Tetragonal Cu5FCl4 from first principles

Cu5FCl4 was built from Ag5FBr4 (I4/mmm; itself a randomly generated crystal) by replacing Br by Cl, then replacing Ag by Cu.

r2SCAN: meta-GGA DFT (VASP), gave the structure
mBJ: DFT with a model potential (VASP), at the r2SCAN geometry
PBEsol: plane-wave DFT (Quantum ESPRESSO), relaxed for itself
SevenNet-l3i5+D3(BJ): machine-learned potential, relaxed for itself

Computing times, on virtual CPUs of a shared Intel Xeon server
Method | k-points | One run
r2SCAN (VASP) | 6×6×6 | not given
PBEsol (Quantum ESPRESSO) | 6×6×6 | 2.5 min on 8 CPUs
mBJ (VASP) | 6×6×6 | not given
SevenNet-l3i5+D3(BJ) | n/a | under 1 s on 1 CPU
One run is the wall time to compute the 10-atom cell from scratch, at fixed geometry with those k-points, plus any analysis of its bands, orbitals and charges, which differs between methods.

A machine-learned potential finds that this structure, once disturbed, distorts and gains at least 127 meV per atom.

The crystal is tetragonal (I4/mmm). Its primitive cell in POSCAR format:
Cu5FCl4
1.0
4.1982 -4.1982 2.345
-4.1982 4.1982 2.345
-4.1982 -4.1982 -2.345
F Cl Cu
1 4 5
Direct
0.5 0.5 0
0 0.2881 0.2881
0.2881 0 0.2881
0 0.7119 0.7119
0.7119 0 0.7119
0 0 0
0.7715 0.5 0.2715
0.5 0.7715 0.2715
0.5 0.2285 0.7285
0.2285 0.5 0.7285

At 0 K, SevenNet-l3i5+D3(BJ) finds it unstable, with imaginary vibration at the zone centre (down to 130i cm⁻¹).

Property | r2SCAN | mBJ | PBEsol | SevenNet-l3i5+D3(BJ)
Band gap (eV) | 0.27 | 0.98 | 0.00 | n/a
Formation energy (eV/atom) | −0.519 | n/a | −0.352 | −0.343
Volume per atom (Å³) | 16.53 | n/a | 15.60 | 16.01